Relaxed point defects in Al3GaO6 (R3)

Each is one defect in a periodic cell, named by the atoms that it adds and removes. Nearby atoms may have rearranged, and its site needn't be the most stable one. Unless it was free, the lattice is the bulk crystal's, which may come from another functional.

One interstitial F atom (Al24FGa8O48, charge -1), loosely relaxed in r2SCAN:
81
Lattice="-4.816 -8.3416 0 -9.632 0 0 -4.816 -2.7805 -8.7356" pbc="T T T"
Al -14.455 -8.357 -8.535
Al -9.664 -8.377 -8.501
Al -12.049 -4.156 -8.502
Al -7.2 -4.198 -8.501
O -13.501 -9.687 -7.651
O -16.083 -8.516 -7.65
O -13.778 -6.866 -7.651
O -8.977 -6.856 -7.666
O -11.078 -5.51 -7.667
O -8.86 -4.362 -7.667
O -8.685 -9.678 -7.625
O -11.285 -8.563 -7.601
O -6.228 -5.508 -7.602
O -13.666 -4.351 -7.625
O -11.401 -2.657 -7.603
O -6.563 -2.7 -7.624
Ga -12.036 -6.966 -6.887
Ga -7.236 -6.958 -6.886
Ga -9.642 -2.803 -6.886
Ga -4.821 -2.797 -6.795
Al -12.048 -9.753 -6.275
Al -16.867 -9.744 -6.277
Al -14.45 -5.577 -6.276
Al -9.64 -5.577 -6.339
O -7.952 -8.238 -5.459
O -12.785 -5.71 -5.461
O -8.18 -2.788 -5.461
O -15.226 -9.84 -5.411
O -10.405 -9.847 -5.406
O -12.786 -8.285 -5.411
O -15.352 -6.95 -5.409
O -10.537 -6.955 -5.442
O -7.998 -5.667 -5.443
O -10.383 -4.112 -5.442
O -5.557 -4.109 -5.407
O -12.952 -2.777 -5.406
Al -14.454 -8.358 -4.592
Al -9.62 -8.345 -4.63
Al -12.045 -4.209 -4.632
Al -7.25 -4.177 -4.631
Al -12.044 -6.974 -4.164
Al -7.226 -6.959 -4.165
Al -9.648 -2.795 -4.165
Al -4.824 -2.795 -3.999
O -3.791 -4.276 -3.383
O -6.617 -2.947 -3.38
O -4.06 -1.164 -3.376
O -11.075 -8.292 -3.279
O -6.262 -8.281 -3.272
O -13.671 -7.147 -3.269
O -8.856 -7.099 -3.286
O -11.35 -5.492 -3.286
O -6.569 -5.459 -3.279
O -8.709 -4.135 -3.287
O -11.274 -2.974 -3.278
O -8.985 -1.299 -3.271
Ga -9.639 -5.575 -2.502
Ga -4.833 -5.588 -2.473
Ga -7.241 -1.39 -2.476
Ga -2.397 -1.404 -2.474
F -4.819 -2.801 -2.13
Al -14.456 -8.357 -1.92
Al -9.64 -8.325 -1.933
Al -12.02 -4.203 -1.933
Al -7.26 -4.204 -1.931
O -7.995 -8.468 -1.053
O -10.386 -6.861 -1.055
O -12.963 -5.556 -1.05
O -8.154 -5.583 -1.055
O -10.376 -4.29 -1.056
O -7.958 -2.709 -1.054
O -12.84 -8.433 -1.04
O -5.565 -6.925 -1.038
O -5.707 -4.445 -0.951
O -10.509 -1.378 -1.039
O -5.803 -1.213 -0.953
O -2.957 -2.74 -0.949
Al -4.819 -2.795 -0.351
Al -12.054 -6.959 -0.227
Al -7.234 -6.979 -0.227
Al -9.626 -2.795 -0.227

One interstitial F atom (Al24FGa8O48, charge +1), loosely relaxed in r2SCAN:
81
Lattice="-4.816 -8.3416 0 -9.632 0 0 -4.816 -2.7805 -8.7356" pbc="T T T"
Al -14.439 -8.333 -8.521
Al -9.616 -8.344 -8.529
Al -11.994 -4.188 -8.535
Al -7.229 -4.196 -8.536
O -13.514 -9.684 -7.661
O -8.616 -9.69 -7.696
O -11.265 -8.522 -7.664
O -11.346 -2.671 -7.66
O -16.067 -8.491 -7.649
O -8.946 -6.863 -7.635
O -13.762 -6.847 -7.627
O -11.051 -5.508 -7.634
O -6.229 -5.481 -7.632
O -13.615 -4.368 -7.621
O -8.836 -4.368 -7.64
O -6.598 -2.667 -7.636
Ga -4.846 -2.836 -7.163
Ga -12.013 -6.951 -6.856
Ga -7.2 -6.927 -6.857
Ga -9.639 -2.829 -6.863
Al -16.788 -9.666 -6.357
Al -12.202 -9.71 -6.364
Al -9.601 -5.585 -6.287
Al -14.42 -5.583 -6.245
F -12.568 -2.916 -5.475
O -4.792 -1.901 -5.528
O -15.196 -9.841 -5.426
O -7.929 -8.268 -5.412
O -12.811 -8.235 -5.429
O -15.341 -6.952 -5.406
O -10.519 -6.911 -5.388
O -12.764 -5.672 -5.394
O -7.963 -5.685 -5.417
O -5.526 -4.161 -5.363
O -10.304 -4.124 -5.403
O -8.136 -2.784 -5.436
O -10.8 -9.481 -5.256
Al -14.448 -8.353 -4.593
Al -7.216 -4.195 -4.614
Al -9.586 -8.272 -4.534
Al -11.898 -4.295 -4.53
Al -9.595 -2.788 -4.151
Al -12.032 -6.982 -4.135
Al -7.182 -6.956 -4.148
Al -4.835 -2.911 -4.01
O -6.242 -8.298 -3.263
O -13.66 -7.139 -3.26
O -8.807 -7.137 -3.253
O -8.643 -4.122 -3.271
O -3.779 -4.138 -3.279
O -11.224 -2.973 -3.259
O -6.454 -2.96 -3.259
O -8.944 -1.291 -3.276
O -4.154 -1.321 -3.256
O -11.061 -8.227 -3.179
O -11.33 -5.488 -3.235
O -6.533 -5.468 -3.248
Ga -9.587 -5.575 -2.48
Ga -4.79 -5.589 -2.485
Ga -7.21 -1.381 -2.493
Ga -2.398 -1.405 -2.5
Al -14.431 -8.363 -1.928
Al -9.626 -8.354 -1.882
Al -12.001 -4.181 -1.887
Al -7.212 -4.179 -1.916
O -7.973 -8.461 -1.053
O -12.931 -5.552 -1.062
O -8.118 -5.548 -1.051
O -5.552 -4.282 -1.063
O -12.795 -8.464 -1.043
O -10.335 -6.865 -1.036
O -5.532 -6.894 -1.039
O -10.37 -4.276 -1.038
O -7.936 -2.708 -1.045
O -3.124 -2.713 -1.049
O -10.513 -1.374 -1.019
O -5.704 -1.395 -1.037
Al -12.013 -6.961 -0.274
Al -7.22 -6.952 -0.271
Al -9.603 -2.802 -0.227
Al -4.798 -2.803 -0.225

One interstitial F atom (Al24FGa8O48, charge +3), loosely relaxed in r2SCAN:
81
Lattice="-4.816 -8.3416 0 -9.632 0 0 -4.816 -2.7805 -8.7356" pbc="T T T"
Al -14.447 -8.322 -8.507
Al -9.621 -8.274 -8.48
Al -11.978 -4.2 -8.479
Al -7.27 -4.201 -8.513
Ga -4.835 -2.781 -8.083
O -13.532 -9.683 -7.676
O -11.278 -8.514 -7.664
O -6.639 -2.665 -7.686
O -8.662 -9.628 -7.605
O -16.068 -8.492 -7.624
O -13.758 -6.837 -7.622
O -8.93 -6.826 -7.613
O -11.044 -5.513 -7.613
O -6.226 -5.453 -7.606
O -13.619 -4.34 -7.591
O -8.858 -4.349 -7.627
O -11.377 -2.66 -7.629
Ga -7.185 -6.919 -6.851
Ga -9.655 -2.816 -6.852
Ga -12.021 -6.949 -6.85
Al -12.203 -9.72 -6.413
Al -16.8 -9.694 -6.322
Al -9.597 -5.583 -6.27
Al -14.391 -5.532 -6.294
O -5.043 -2.399 -5.757
O -15.176 -9.833 -5.423
O -10.626 -9.68 -5.442
O -12.77 -8.255 -5.437
O -7.948 -8.297 -5.399
O -10.513 -6.963 -5.39
O -15.333 -6.903 -5.411
O -12.764 -5.654 -5.392
O -7.963 -5.678 -5.384
O -10.295 -4.112 -5.384
O -8.107 -2.762 -5.419
F -12.567 -2.828 -5.334
O -5.532 -4.149 -5.19
Al -14.428 -8.336 -4.646
Al -9.562 -8.26 -4.505
Al -11.888 -4.287 -4.515
Al -7.299 -4.173 -4.548
Al -12.02 -6.984 -4.138
Al -7.18 -6.95 -4.144
Al -9.606 -2.762 -4.131
Al -4.792 -2.928 -3.875
O -6.238 -8.299 -3.277
O -13.653 -7.132 -3.267
O -8.925 -1.276 -3.267
O -4.152 -1.34 -3.347
O -11.057 -8.289 -3.23
O -8.804 -7.139 -3.235
O -11.316 -5.499 -3.235
O -6.501 -5.462 -3.234
O -3.742 -4.157 -3.229
O -8.645 -4.099 -3.239
O -11.2 -2.956 -3.2
O -6.448 -2.949 -3.231
Ga -9.586 -5.569 -2.475
Ga -7.214 -1.401 -2.459
Ga -2.419 -1.393 -2.512
Ga -4.754 -5.589 -2.446
Al -14.429 -8.362 -2.046
Al -9.648 -8.331 -1.873
Al -11.987 -4.173 -1.861
Al -7.207 -4.17 -1.876
O -7.985 -8.48 -1.097
O -8.118 -5.545 -1.055
O -12.873 -8.413 -0.951
O -5.511 -6.962 -0.971
O -10.35 -6.858 -1.038
O -12.937 -5.545 -1.026
O -10.369 -4.277 -1.015
O -5.545 -4.282 -1.044
O -7.927 -2.685 -1.026
O -3.118 -2.689 -1.044
O -5.721 -1.374 -1.033
O -10.442 -1.308 -0.937
Al -7.271 -6.963 -0.287
Al -11.987 -6.915 -0.234
Al -9.589 -2.825 -0.212
Al -4.798 -2.781 -0.207

One interstitial F atom (Al24FGa8O48, atomic moments summing to 0.9 μB), loosely relaxed in r2SCAN:
81
Lattice="-4.816 -8.3416 0 -9.632 0 0 -4.816 -2.7805 -8.7356" pbc="T T T"
Al -14.447 -8.321 -8.513
Al -9.649 -8.32 -8.528
Al -7.24 -4.154 -8.526
Al -12.054 -4.136 -8.483
O -8.672 -9.641 -7.679
O -16.087 -8.452 -7.657
O -13.742 -4.314 -7.684
O -11.32 -2.576 -7.735
O -13.496 -9.65 -7.626
O -11.273 -8.496 -7.635
O -13.785 -6.823 -7.63
O -8.975 -6.826 -7.637
O -11.085 -5.476 -7.608
O -6.272 -5.47 -7.638
O -8.86 -4.334 -7.634
O -6.585 -2.652 -7.638
Ga -7.224 -6.902 -6.862
Ga -4.863 -2.733 -6.883
Ga -12.046 -6.946 -6.834
Ga -9.637 -2.783 -6.846
Al -16.836 -9.622 -6.355
Al -12.077 -9.72 -6.281
Al -14.439 -5.557 -6.271
Al -9.605 -5.58 -6.269
F -12.254 -3.724 -6.046
O -15.242 -9.857 -5.427
O -10.487 -9.773 -5.372
O -12.806 -8.297 -5.395
O -7.972 -8.191 -5.434
O -15.356 -6.936 -5.412
O -10.549 -6.94 -5.403
O -7.952 -5.65 -5.418
O -5.521 -4.053 -5.409
O -8.124 -2.757 -5.406
O -3.579 -2.271 -5.356
O -12.841 -5.809 -5.334
O -10.19 -4.178 -5.29
Al -14.472 -8.357 -4.595
Al -9.64 -8.323 -4.584
Al -7.222 -4.163 -4.593
Al -11.914 -4.369 -4.504
Al -7.224 -6.936 -4.157
Al -12.071 -7.031 -4.126
Al -9.612 -2.8 -4.137
Al -4.874 -2.757 -4.093
O -6.283 -8.285 -3.283
O -8.85 -7.114 -3.269
O -6.545 -5.443 -3.27
O -3.83 -4.098 -3.319
O -11.276 -2.982 -3.294
O -8.987 -1.295 -3.262
O -11.088 -8.282 -3.232
O -13.695 -7.148 -3.238
O -11.375 -5.521 -3.208
O -8.644 -4.102 -3.224
O -6.463 -2.95 -3.241
O -4.179 -1.26 -3.224
Ga -9.61 -5.563 -2.477
Ga -4.81 -5.555 -2.504
Ga -7.248 -1.387 -2.459
Ga -2.42 -1.396 -2.503
Al -14.472 -8.335 -1.915
Al -9.645 -8.334 -1.896
Al -12.043 -4.154 -1.887
Al -7.23 -4.159 -1.897
O -12.823 -8.432 -1.053
O -10.357 -6.834 -1.062
O -12.962 -5.524 -1.062
O -3.161 -2.69 -1.05
O -10.571 -1.37 -1.067
O -8 -8.429 -1.038
O -5.569 -6.858 -1.048
O -8.13 -5.531 -1.032
O -5.58 -4.256 -1.049
O -10.399 -4.248 -1.045
O -7.963 -2.684 -1.029
O -5.739 -1.367 -1.029
Al -12.039 -6.931 -0.275
Al -7.236 -6.939 -0.225
Al -9.643 -2.759 -0.229
Al -4.835 -2.762 -0.215

One interstitial F atom (Al24FGa8O48, charge +2, atomic moments summing to 0.9 μB), loosely relaxed in r2SCAN:
81
Lattice="-4.816 -8.3416 0 -9.632 0 0 -4.816 -2.7805 -8.7356" pbc="T T T"
Al -14.441 -8.322 -8.504
Al -9.623 -8.278 -8.506
Al -11.98 -4.192 -8.495
Al -7.257 -4.202 -8.519
Ga -4.836 -2.762 -7.919
O -13.524 -9.678 -7.661
O -8.621 -9.608 -7.651
O -11.284 -8.501 -7.685
O -6.647 -2.665 -7.669
O -16.059 -8.489 -7.63
O -13.761 -6.833 -7.616
O -8.932 -6.83 -7.622
O -11.044 -5.506 -7.621
O -6.232 -5.466 -7.609
O -8.852 -4.351 -7.632
O -13.614 -4.345 -7.589
O -11.363 -2.661 -7.635
Ga -12.018 -6.946 -6.849
Ga -7.188 -6.928 -6.841
Ga -9.641 -2.813 -6.847
Al -12.18 -9.713 -6.384
Al -16.797 -9.695 -6.33
Al -9.599 -5.583 -6.273
Al -14.41 -5.54 -6.258
O -5.001 -2.271 -5.724
O -15.179 -9.839 -5.418
O -10.628 -9.532 -5.431
O -7.947 -8.305 -5.4
O -12.784 -8.247 -5.429
O -15.342 -6.941 -5.403
O -10.519 -6.932 -5.385
O -12.759 -5.663 -5.389
O -7.969 -5.695 -5.385
O -10.291 -4.114 -5.387
F -12.555 -2.859 -5.376
O -8.104 -2.768 -5.417
O -5.535 -4.258 -5.187
Al -14.434 -8.346 -4.626
Al -7.261 -4.196 -4.566
Al -9.577 -8.261 -4.522
Al -11.886 -4.289 -4.519
Al -12.028 -6.98 -4.138
Al -7.179 -6.962 -4.133
Al -9.593 -2.773 -4.135
Al -4.816 -2.946 -3.987
O -6.241 -8.312 -3.259
O -13.659 -7.134 -3.257
O -8.931 -1.281 -3.259
O -4.165 -1.349 -3.349
O -11.069 -8.27 -3.212
O -8.813 -7.148 -3.239
O -11.319 -5.494 -3.231
O -6.533 -5.496 -3.189
O -8.642 -4.112 -3.249
O -3.745 -4.138 -3.249
O -11.199 -2.958 -3.214
O -6.447 -2.961 -3.249
Ga -9.585 -5.572 -2.472
Ga -4.764 -5.572 -2.478
Ga -7.206 -1.408 -2.475
Ga -2.439 -1.404 -2.523
Al -14.432 -8.363 -2.002
Al -9.648 -8.336 -1.884
Al -11.988 -4.17 -1.875
Al -7.206 -4.183 -1.891
O -7.987 -8.474 -1.09
O -12.937 -5.535 -1.053
O -5.543 -4.276 -1.052
O -12.853 -8.426 -0.961
O -5.51 -6.958 -0.956
O -10.349 -6.859 -1.038
O -8.134 -5.543 -1.044
O -10.37 -4.271 -1.018
O -7.927 -2.694 -1.032
O -3.116 -2.689 -1.049
O -5.717 -1.378 -1.039
O -10.453 -1.315 -0.926
Al -7.266 -6.954 -0.276
Al -11.996 -6.912 -0.244
Al -9.591 -2.818 -0.203
Al -4.797 -2.781 -0.215
